Relaxed structures: P63/mmc Mg(0001) on Immm V3B4(112)

7 cells of Mg(0001) on 2 of V3B4(112), with [1-540] along [3-1-1]; the film is strained by +1.9% and −4.1% in the plane and +0.5% along its normal. The learned potential PET-MAD placed the film on the substrate, for up to three pairs of terminations. DFT then relaxed up to 6 Å on each side of the interface, with the rest of the substrate held and the rest of the film rigid, and the same atoms of each slab alone.

The strained slab of P63/mmc Mg(0001) alone (Mg35), relaxed in r2SCAN+rVV10:
35
Lattice="4.1963 6.9065 0 -4.2737 6.9065 0 0 0 24" pbc="T T F"
Mg -1.347 2.53 6.702
Mg 1.672 3.516 6.702
Mg -0.76 5.49 6.701
Mg 2.26 6.476 6.701
Mg -3.19 7.463 6.7
Mg -0.171 8.45 6.702
Mg 0.418 11.409 6.702
Mg 0.41 2.224 9.368
Mg -2.021 4.197 9.368
Mg 0.998 5.184 9.367
Mg -1.433 7.157 9.367
Mg 1.587 8.144 9.367
Mg -0.844 10.118 9.368
Mg -0.256 13.078 9.367
Mg -1.342 2.517 11.999
Mg 1.677 3.504 11.999
Mg -0.753 5.477 11.999
Mg 2.266 6.464 11.999
Mg -3.185 7.45 11.999
Mg -0.165 8.437 11.999
Mg 0.423 11.397 11.999
Mg 0.412 2.226 14.604
Mg -2.019 4.199 14.604
Mg 1.001 5.186 14.604
Mg -1.43 7.159 14.604
Mg 1.589 8.146 14.604
Mg -0.842 10.119 14.604
Mg -0.254 13.079 14.604
Mg -1.342 2.514 17.231
Mg 1.677 3.501 17.231
Mg -0.754 5.474 17.231
Mg 2.266 6.46 17.231
Mg -3.185 7.447 17.231
Mg -0.165 8.434 17.231
Mg 0.423 11.394 17.231
